Relaxed structures from a DFT study of SiH3(NMe2) adsorbed on bare wurtzite ZnO(10-10)

They can include metastable forms and reference structures, such as a clean host or a free molecule. Learned potentials proposed many of the starting structures, and made any amorphous part.

A slab (C2H9NO64SiZn64), relaxed in r2SCAN+rVV10 with the first 64 atoms held:
141
Lattice="12.9027 0 0 0 10.3924 0 0 0 30" pbc="T T F"
O 1.611 1.972 5
O 4.837 1.972 5
O 8.062 1.972 5
O 11.288 1.972 5
O 1.611 7.168 5
O 4.837 7.168 5
O 8.062 7.168 5
O 11.288 7.168 5
Zn 1.607 0.163 5.344
Zn 4.833 0.163 5.344
Zn 8.059 0.163 5.344
Zn 11.284 0.163 5.344
Zn 1.607 5.359 5.344
Zn 4.833 5.359 5.344
Zn 8.059 5.359 5.344
Zn 11.284 5.359 5.344
Zn 3.224 2.578 5.815
Zn 6.45 2.578 5.815
Zn 9.675 2.578 5.815
Zn 12.901 2.578 5.815
Zn 3.224 7.774 5.815
Zn 6.45 7.774 5.815
Zn 9.675 7.774 5.815
Zn 12.901 7.774 5.815
O 3.22 4.541 5.964
O 6.446 4.541 5.964
O 9.671 4.541 5.964
O 12.897 4.541 5.964
O 3.22 9.737 5.964
O 6.446 9.737 5.964
O 9.671 9.737 5.964
O 12.897 9.737 5.964
O 0.003 1.941 7.765
O 3.228 1.941 7.765
O 6.454 1.941 7.765
O 9.68 1.941 7.765
O 0.003 7.137 7.765
O 3.228 7.137 7.765
O 6.454 7.137 7.765
O 9.68 7.137 7.765
Zn -0.001 5.179 7.878
Zn 3.225 5.179 7.878
Zn 6.45 5.179 7.878
Zn 9.676 5.179 7.878
Zn -0.001 10.376 7.878
Zn 3.225 10.376 7.878
Zn 6.45 10.376 7.878
Zn 9.676 10.376 7.878
Zn 1.616 2.556 8.675
Zn 4.841 2.556 8.675
Zn 8.067 2.556 8.675
Zn 11.293 2.556 8.675
Zn 1.616 7.752 8.675
Zn 4.841 7.752 8.675
Zn 8.067 7.752 8.675
Zn 11.293 7.752 8.675
O 1.612 4.53 8.758
O 4.838 4.53 8.758
O 8.064 4.53 8.758
O 11.289 4.53 8.758
O 1.612 9.726 8.758
O 4.838 9.726 8.758
O 8.064 9.726 8.758
O 11.289 9.726 8.758
O 1.614 1.934 10.548
O 1.614 7.127 10.545
O 4.836 1.942 10.56
O 8.066 1.929 10.558
O 11.295 1.942 10.561
Zn 1.613 5.17 10.621
Zn 4.834 5.164 10.637
Zn 8.065 5.156 10.65
Zn 11.296 5.164 10.637
O 4.816 7.132 10.568
O 8.066 7.13 10.569
O 11.315 7.132 10.568
Zn 8.065 10.341 10.644
Zn 1.613 10.351 10.632
Zn 4.849 10.355 10.634
Zn 11.281 10.355 10.634
Zn 0.017 2.573 11.447
Zn 3.21 2.573 11.445
Zn 6.453 2.583 11.429
Zn 9.678 2.583 11.43
Zn 6.436 7.765 11.445
Zn 9.696 7.766 11.446
Zn 0.041 7.781 11.493
Zn 3.188 7.781 11.493
O 3.233 9.74 11.517
O 12.896 9.741 11.518
O 0.017 4.538 11.566
O 3.209 4.538 11.565
O 6.443 4.542 11.565
O 9.687 4.542 11.565
O 6.452 9.727 11.553
O 9.677 9.727 11.553
O 3.231 1.908 13.322
O 6.461 1.934 13.343
O 9.67 1.935 13.344
O 12.9 1.908 13.324
Zn 3.274 5.25 13.422
Zn 12.856 5.251 13.423
O 6.434 7.131 13.369
O 9.697 7.131 13.369
O 0.052 7.176 13.373
O 3.176 7.176 13.373
Zn 6.433 5.169 13.521
Zn 9.697 5.169 13.522
Zn 0.004 10.29 13.454
Zn 3.223 10.29 13.453
Zn 6.454 10.355 13.499
Zn 9.677 10.356 13.499
Zn 4.834 2.728 13.929
Zn 11.297 2.729 13.932
Zn 8.065 2.765 13.957
Zn 8.066 7.938 13.959
Zn 4.801 7.952 13.982
Zn 11.329 7.952 13.982
Zn 1.614 2.362 14.207
O 4.797 4.534 14.323
O 11.334 4.535 14.325
O 8.065 4.572 14.322
O 8.065 9.748 14.317
O 1.614 9.758 14.29
O 4.842 9.769 14.328
O 11.288 9.769 14.329
O 1.614 4.535 14.378
Zn 1.614 7.868 14.593
H 1.615 6.979 15.88
Si 1.617 4.468 16.03
N 1.62 2.651 16.227
H 3.724 2.545 16.412
H 12.421 2.538 16.429
H 0.368 0.978 16.564
H 2.881 0.983 16.556
H 0.363 4.915 16.66
H 2.87 4.919 16.656
C 0.412 2.041 16.817
C 2.836 2.045 16.808
H 0.409 2.15 17.906
H 2.848 2.156 17.897

A slab (C2H9NO64SiZn64), relaxed in r2SCAN+rVV10 with the first 64 atoms held:
141
Lattice="12.9027 0 0 0 10.3924 0 0 0 30" pbc="T T F"
O 1.611 1.972 5
O 4.837 1.972 5
O 8.062 1.972 5
O 11.288 1.972 5
O 1.611 7.168 5
O 4.837 7.168 5
O 8.062 7.168 5
O 11.288 7.168 5
Zn 1.607 0.163 5.344
Zn 4.833 0.163 5.344
Zn 8.059 0.163 5.344
Zn 11.284 0.163 5.344
Zn 1.607 5.359 5.344
Zn 4.833 5.359 5.344
Zn 8.059 5.359 5.344
Zn 11.284 5.359 5.344
Zn 3.224 2.578 5.815
Zn 6.45 2.578 5.815
Zn 9.675 2.578 5.815
Zn 12.901 2.578 5.815
Zn 3.224 7.774 5.815
Zn 6.45 7.774 5.815
Zn 9.675 7.774 5.815
Zn 12.901 7.774 5.815
O 3.22 4.541 5.964
O 6.446 4.541 5.964
O 9.671 4.541 5.964
O 12.897 4.541 5.964
O 3.22 9.737 5.964
O 6.446 9.737 5.964
O 9.671 9.737 5.964
O 12.897 9.737 5.964
O 0.003 1.941 7.765
O 3.228 1.941 7.765
O 6.454 1.941 7.765
O 9.68 1.941 7.765
O 0.003 7.137 7.765
O 3.228 7.137 7.765
O 6.454 7.137 7.765
O 9.68 7.137 7.765
Zn -0.001 5.179 7.878
Zn 3.225 5.179 7.878
Zn 6.45 5.179 7.878
Zn 9.676 5.179 7.878
Zn -0.001 10.376 7.878
Zn 3.225 10.376 7.878
Zn 6.45 10.376 7.878
Zn 9.676 10.376 7.878
Zn 1.616 2.556 8.675
Zn 4.841 2.556 8.675
Zn 8.067 2.556 8.675
Zn 11.293 2.556 8.675
Zn 1.616 7.752 8.675
Zn 4.841 7.752 8.675
Zn 8.067 7.752 8.675
Zn 11.293 7.752 8.675
O 1.612 4.53 8.758
O 4.838 4.53 8.758
O 8.064 4.53 8.758
O 11.289 4.53 8.758
O 1.612 9.726 8.758
O 4.838 9.726 8.758
O 8.064 9.726 8.758
O 11.289 9.726 8.758
O 1.614 1.927 10.551
O 4.825 1.939 10.565
O 8.065 1.932 10.56
O 11.306 1.939 10.565
Zn 1.613 5.152 10.639
Zn 4.844 5.151 10.639
Zn 8.065 5.154 10.643
Zn 11.285 5.151 10.639
O 1.614 7.128 10.557
O 4.845 7.127 10.557
O 8.066 7.13 10.561
O 11.287 7.127 10.557
Zn 8.065 10.35 10.644
Zn 1.613 10.352 10.636
Zn 4.837 10.36 10.639
Zn 11.293 10.36 10.639
Zn 6.446 2.579 11.433
Zn 9.685 2.579 11.433
Zn -0.001 7.767 11.435
Zn 3.23 7.767 11.435
Zn 6.452 7.781 11.438
Zn 9.679 7.781 11.438
Zn 0.028 2.586 11.468
Zn 3.2 2.585 11.469
O 3.23 4.545 11.541
O 12.899 4.545 11.542
O 0.002 9.727 11.548
O 3.225 9.727 11.548
O 6.454 4.538 11.557
O 9.675 4.538 11.558
O 6.448 9.739 11.557
O 9.682 9.739 11.558
O 0 7.131 13.35
O 3.228 7.13 13.349
O 6.452 1.945 13.351
O 9.678 1.945 13.351
O 0.021 1.952 13.355
O 3.206 1.952 13.357
O 6.45 7.144 13.354
O 9.682 7.145 13.355
Zn 0.014 5.151 13.486
Zn 3.213 5.15 13.485
Zn 6.447 5.178 13.504
Zn 9.684 5.178 13.505
Zn 0.004 10.386 13.469
Zn 3.224 10.386 13.47
Zn 6.446 10.374 13.506
Zn 9.684 10.375 13.507
Zn 4.826 2.762 13.941
Zn 11.304 2.761 13.941
Zn 1.614 7.956 13.947
Zn 8.065 2.773 13.955
Zn 4.832 7.964 13.96
Zn 8.066 7.962 13.962
Zn 11.299 7.966 13.961
Zn 1.612 2.648 14.276
O 1.613 4.556 14.3
O 4.835 4.568 14.323
O 8.065 4.579 14.322
O 11.295 4.566 14.325
O 1.613 9.765 14.324
O 4.825 9.772 14.328
O 8.065 9.77 14.321
O 11.306 9.774 14.33
H 2.773 0.51 16.177
H 0.354 0.562 16.167
N 1.601 2.263 16.314
H 3.702 2.011 16.411
H 12.395 2.099 16.424
C 0.378 1.518 16.693
C 2.794 1.471 16.694
H 2.9 4.563 16.72
H 0.393 4.613 16.754
Si 1.637 3.889 17.075
H 0.35 1.335 17.773
H 2.821 1.299 17.777
H 1.65 3.597 18.54

A slab (C2H9NO64SiZn64), relaxed in r2SCAN+rVV10 with the first 64 atoms held:
141
Lattice="12.9027 0 0 0 10.3924 0 0 0 30" pbc="T T F"
O 1.611 1.972 5
O 4.837 1.972 5
O 8.062 1.972 5
O 11.288 1.972 5
O 1.611 7.168 5
O 4.837 7.168 5
O 8.062 7.168 5
O 11.288 7.168 5
Zn 1.607 0.163 5.344
Zn 4.833 0.163 5.344
Zn 8.059 0.163 5.344
Zn 11.284 0.163 5.344
Zn 1.607 5.359 5.344
Zn 4.833 5.359 5.344
Zn 8.059 5.359 5.344
Zn 11.284 5.359 5.344
Zn 3.224 2.578 5.815
Zn 6.45 2.578 5.815
Zn 9.675 2.578 5.815
Zn 12.901 2.578 5.815
Zn 3.224 7.774 5.815
Zn 6.45 7.774 5.815
Zn 9.675 7.774 5.815
Zn 12.901 7.774 5.815
O 3.22 4.541 5.964
O 6.446 4.541 5.964
O 9.671 4.541 5.964
O 12.897 4.541 5.964
O 3.22 9.737 5.964
O 6.446 9.737 5.964
O 9.671 9.737 5.964
O 12.897 9.737 5.964
O 0.003 1.941 7.765
O 3.228 1.941 7.765
O 6.454 1.941 7.765
O 9.68 1.941 7.765
O 0.003 7.137 7.765
O 3.228 7.137 7.765
O 6.454 7.137 7.765
O 9.68 7.137 7.765
Zn -0.001 5.179 7.878
Zn 3.225 5.179 7.878
Zn 6.45 5.179 7.878
Zn 9.676 5.179 7.878
Zn -0.001 10.376 7.878
Zn 3.225 10.376 7.878
Zn 6.45 10.376 7.878
Zn 9.676 10.376 7.878
Zn 1.616 2.556 8.675
Zn 4.841 2.556 8.675
Zn 8.067 2.556 8.675
Zn 11.293 2.556 8.675
Zn 1.616 7.752 8.675
Zn 4.841 7.752 8.675
Zn 8.067 7.752 8.675
Zn 11.293 7.752 8.675
O 1.612 4.53 8.758
O 4.838 4.53 8.758
O 8.064 4.53 8.758
O 11.289 4.53 8.758
O 1.612 9.726 8.758
O 4.838 9.726 8.758
O 8.064 9.726 8.758
O 11.289 9.726 8.758
O 11.291 7.122 10.541
O 1.605 1.931 10.558
O 4.842 1.929 10.561
O 8.082 1.931 10.563
O 11.29 1.936 10.55
Zn 1.621 5.173 10.634
Zn 4.84 5.158 10.642
Zn 8.061 5.168 10.636
Zn 11.287 5.154 10.635
O 1.594 7.148 10.575
O 4.838 7.137 10.571
O 8.083 7.145 10.572
Zn 4.839 10.346 10.65
Zn 1.614 10.351 10.632
Zn 8.066 10.35 10.634
Zn 11.292 10.366 10.614
Zn 3.221 2.578 11.432
Zn 6.463 2.576 11.433
Zn 12.887 2.606 11.444
Zn 3.214 7.781 11.449
Zn 6.464 7.778 11.447
Zn 9.7 2.595 11.464
O 6.453 4.537 11.55
O 9.671 4.549 11.538
O 0.008 4.559 11.534
Zn 9.719 7.747 11.491
Zn 12.861 7.743 11.498
O 9.697 9.722 11.539
O 12.888 9.718 11.535
O 3.226 4.539 11.55
O 3.218 9.741 11.566
O 6.459 9.739 11.562
O 0.007 1.927 13.31
O 9.687 1.921 13.345
O 3.222 1.938 13.352
O 6.464 1.935 13.353
O 6.464 7.147 13.367
O 3.208 7.154 13.371
O 9.752 7.16 13.377
O 12.822 7.171 13.395
Zn 0.07 10.37 13.379
Zn 9.618 10.36 13.391
Zn 3.224 5.184 13.496
Zn 6.456 5.178 13.496
Zn 9.702 5.169 13.481
Zn 12.881 5.176 13.476
Zn 3.213 10.363 13.519
Zn 6.466 10.36 13.516
Zn 1.599 2.783 13.92
Zn 4.843 2.758 13.947
Zn 8.087 2.774 13.934
Zn 1.563 7.921 13.996
Zn 8.114 7.907 13.989
Zn 4.839 7.957 13.967
Zn 11.304 2.626 14.235
O 11.295 4.505 14.267
O 1.603 4.586 14.306
O 4.839 4.567 14.305
O 8.076 4.578 14.307
O 1.587 9.748 14.341
O 8.09 9.733 14.325
O 4.839 9.768 14.323
O 11.303 9.896 14.427
Zn 11.283 7.524 14.58
Si 11.284 10.337 16.01
H 0.668 1.59 16.101
N 11.457 1.74 16.121
H 11.213 7.478 16.114
H 0.034 3.231 16.433
H 9.417 2.1 16.558
C 12.791 2.162 16.614
H 9.979 10.036 16.63
H 12.444 9.799 16.746
H 10.489 3.498 16.786
C 10.401 2.416 16.911
H 12.895 1.967 17.687
H 10.477 2.169 17.976

A slab (C2H9NO64SiZn64), relaxed in r2SCAN+rVV10 with the first 64 atoms held:
141
Lattice="12.9027 0 0 0 10.3924 0 0 0 30" pbc="T T F"
O 1.611 1.972 5
O 4.837 1.972 5
O 8.062 1.972 5
O 11.288 1.972 5
O 1.611 7.168 5
O 4.837 7.168 5
O 8.062 7.168 5
O 11.288 7.168 5
Zn 1.607 0.163 5.344
Zn 4.833 0.163 5.344
Zn 8.059 0.163 5.344
Zn 11.284 0.163 5.344
Zn 1.607 5.359 5.344
Zn 4.833 5.359 5.344
Zn 8.059 5.359 5.344
Zn 11.284 5.359 5.344
Zn 3.224 2.578 5.815
Zn 6.45 2.578 5.815
Zn 9.675 2.578 5.815
Zn 12.901 2.578 5.815
Zn 3.224 7.774 5.815
Zn 6.45 7.774 5.815
Zn 9.675 7.774 5.815
Zn 12.901 7.774 5.815
O 3.22 4.541 5.964
O 6.446 4.541 5.964
O 9.671 4.541 5.964
O 12.897 4.541 5.964
O 3.22 9.737 5.964
O 6.446 9.737 5.964
O 9.671 9.737 5.964
O 12.897 9.737 5.964
O 0.003 1.941 7.765
O 3.228 1.941 7.765
O 6.454 1.941 7.765
O 9.68 1.941 7.765
O 0.003 7.137 7.765
O 3.228 7.137 7.765
O 6.454 7.137 7.765
O 9.68 7.137 7.765
Zn -0.001 5.179 7.878
Zn 3.225 5.179 7.878
Zn 6.45 5.179 7.878
Zn 9.676 5.179 7.878
Zn -0.001 10.376 7.878
Zn 3.225 10.376 7.878
Zn 6.45 10.376 7.878
Zn 9.676 10.376 7.878
Zn 1.616 2.556 8.675
Zn 4.841 2.556 8.675
Zn 8.067 2.556 8.675
Zn 11.293 2.556 8.675
Zn 1.616 7.752 8.675
Zn 4.841 7.752 8.675
Zn 8.067 7.752 8.675
Zn 11.293 7.752 8.675
O 1.612 4.53 8.758
O 4.838 4.53 8.758
O 8.064 4.53 8.758
O 11.289 4.53 8.758
O 1.612 9.726 8.758
O 4.838 9.726 8.758
O 8.064 9.726 8.758
O 11.289 9.726 8.758
O 11.292 1.93 10.548
O 1.599 1.941 10.567
O 4.839 1.929 10.558
O 8.079 1.941 10.566
Zn 1.616 5.152 10.637
Zn 4.839 5.154 10.643
Zn 8.062 5.152 10.637
Zn 11.291 5.166 10.627
O 1.61 7.126 10.56
O 4.839 7.129 10.564
O 8.068 7.126 10.559
O 11.292 7.136 10.558
Zn 4.838 10.346 10.643
Zn 1.611 10.359 10.641
Zn 8.066 10.359 10.64
Zn 11.291 10.353 10.638
Zn 3.222 2.577 11.435
Zn 6.455 2.578 11.433
Zn -0.001 7.786 11.444
Zn 3.222 7.773 11.444
Zn 6.456 7.772 11.444
Zn 9.679 7.786 11.44
Zn 9.704 2.576 11.465
Zn 12.877 2.576 11.469
O 9.684 4.541 11.541
O 12.896 4.541 11.542
O 3.222 9.731 11.549
O 6.454 9.73 11.549
O 3.226 4.536 11.553
O 6.453 4.537 11.553
O -0.001 9.741 11.554
O 9.678 9.741 11.552
O 3.234 1.931 13.347
O 6.442 1.93 13.345
O 9.679 7.141 13.344
O 9.715 1.953 13.355
O 12.864 1.954 13.361
Zn 0.038 5.176 13.443
Zn 9.642 5.176 13.441
O 3.212 7.132 13.36
O 6.465 7.132 13.36
O 12.9 7.141 13.35
Zn 3.221 5.165 13.504
Zn 6.461 5.165 13.505
Zn 3.229 10.358 13.498
Zn 6.448 10.358 13.498
Zn 9.689 10.377 13.494
Zn 12.89 10.377 13.496
Zn 8.073 2.715 13.947
Zn 1.603 2.716 13.952
Zn 4.838 2.764 13.965
Zn 4.839 7.932 13.97
Zn 11.287 7.933 14.026
Zn 1.603 7.965 13.985
Zn 8.075 7.964 13.983
Zn 11.288 2.6 14.299
O 1.609 4.529 14.301
O 8.073 4.527 14.302
O 4.841 4.571 14.319
O 11.291 4.62 14.308
O 4.838 9.743 14.314
O 1.606 9.777 14.319
O 8.072 9.777 14.317
O 11.289 9.756 14.338
H 10.048 5.718 16.018
H 12.598 5.605 16.06
Si 11.289 4.88 16.181
N 11.253 2.983 16.25
H 9.149 2.942 16.43
H 0.443 2.843 16.506
H 9.971 1.43 16.901
C 10.029 2.521 16.928
H 12.434 1.382 16.97
C 12.429 2.475 16.979
H 11.252 4.901 17.712
H 12.423 2.829 18.016
H 10.014 2.86 17.97

A slab (C2H9NO64SiZn64), relaxed in r2SCAN+rVV10 with the first 64 atoms held:
141
Lattice="12.9027 0 0 0 10.3924 0 0 0 30" pbc="T T F"
O 1.611 1.972 5
O 4.837 1.972 5
O 8.062 1.972 5
O 11.288 1.972 5
O 1.611 7.168 5
O 4.837 7.168 5
O 8.062 7.168 5
O 11.288 7.168 5
Zn 1.607 0.163 5.344
Zn 4.833 0.163 5.344
Zn 8.059 0.163 5.344
Zn 11.284 0.163 5.344
Zn 1.607 5.359 5.344
Zn 4.833 5.359 5.344
Zn 8.059 5.359 5.344
Zn 11.284 5.359 5.344
Zn 3.224 2.578 5.815
Zn 6.45 2.578 5.815
Zn 9.675 2.578 5.815
Zn 12.901 2.578 5.815
Zn 3.224 7.774 5.815
Zn 6.45 7.774 5.815
Zn 9.675 7.774 5.815
Zn 12.901 7.774 5.815
O 3.22 4.541 5.964
O 6.446 4.541 5.964
O 9.671 4.541 5.964
O 12.897 4.541 5.964
O 3.22 9.737 5.964
O 6.446 9.737 5.964
O 9.671 9.737 5.964
O 12.897 9.737 5.964
O 0.003 1.941 7.765
O 3.228 1.941 7.765
O 6.454 1.941 7.765
O 9.68 1.941 7.765
O 0.003 7.137 7.765
O 3.228 7.137 7.765
O 6.454 7.137 7.765
O 9.68 7.137 7.765
Zn -0.001 5.179 7.878
Zn 3.225 5.179 7.878
Zn 6.45 5.179 7.878
Zn 9.676 5.179 7.878
Zn -0.001 10.376 7.878
Zn 3.225 10.376 7.878
Zn 6.45 10.376 7.878
Zn 9.676 10.376 7.878
Zn 1.616 2.556 8.675
Zn 4.841 2.556 8.675
Zn 8.067 2.556 8.675
Zn 11.293 2.556 8.675
Zn 1.616 7.752 8.675
Zn 4.841 7.752 8.675
Zn 8.067 7.752 8.675
Zn 11.293 7.752 8.675
O 1.612 4.53 8.758
O 4.838 4.53 8.758
O 8.064 4.53 8.758
O 11.289 4.53 8.758
O 1.612 9.726 8.758
O 4.838 9.726 8.758
O 8.064 9.726 8.758
O 11.289 9.726 8.758
O 1.616 1.93 10.555
O 4.826 1.939 10.565
O 8.059 1.937 10.566
O 11.309 1.942 10.57
Zn 1.611 5.149 10.639
Zn 4.85 5.149 10.637
Zn 8.066 5.152 10.644
Zn 11.283 5.151 10.637
O 1.611 7.127 10.556
O 4.848 7.126 10.556
O 8.068 7.129 10.56
O 11.285 7.128 10.556
Zn 1.613 10.356 10.634
Zn 4.84 10.361 10.637
Zn 8.066 10.355 10.643
Zn 11.29 10.363 10.637
Zn 9.683 2.581 11.433
Zn 3.23 7.764 11.426
Zn 6.455 7.78 11.436
Zn 9.678 7.782 11.438
Zn 12.9 7.772 11.429
Zn 0.033 2.582 11.482
Zn 3.207 2.584 11.481
Zn 6.436 2.579 11.452
O 3.233 4.544 11.528
O 12.895 4.542 11.535
O -0.001 9.732 11.546
O 3.226 9.724 11.539
O 6.457 4.538 11.559
O 9.676 4.54 11.563
O 6.451 9.739 11.556
O 9.681 9.741 11.56
O 3.233 7.127 13.339
O 12.895 7.132 13.342
O 3.207 1.948 13.362
O 9.679 1.949 13.353
O 0.033 1.958 13.382
O 6.441 1.952 13.371
O 6.453 7.139 13.351
O 9.683 7.147 13.355
Zn 3.223 5.143 13.467
Zn 0.01 5.152 13.474
Zn 6.442 5.169 13.505
Zn 9.686 5.18 13.509
Zn 0.002 10.391 13.465
Zn 3.221 10.381 13.453
Zn 6.451 10.38 13.501
Zn 9.683 10.378 13.508
Zn 11.306 2.764 13.944
Zn 1.615 7.944 13.931
Zn 4.835 7.962 13.946
Zn 4.816 2.736 14.045
Zn 8.063 2.775 13.955
Zn 8.064 7.963 13.959
Zn 11.298 7.974 13.956
Zn 1.628 2.669 14.302
O 1.616 4.56 14.267
O 4.832 4.569 14.33
O 8.066 4.581 14.326
O 11.298 4.569 14.334
O 1.612 9.754 14.306
O 4.828 9.77 14.315
O 8.065 9.771 14.325
O 11.306 9.78 14.334
H 4.331 2.081 16.042
H 0.577 0.397 16.181
H 3.155 10.329 16.344
H 12.525 1.878 16.416
N 1.713 2.172 16.36
C 0.532 1.348 16.712
H 0.754 4.022 16.726
Si 3.237 1.344 16.753
H 2.509 4.09 16.788
C 1.643 3.484 17.056
H 0.479 1.174 17.793
H 1.609 3.338 18.142
H 3.483 1.494 18.211
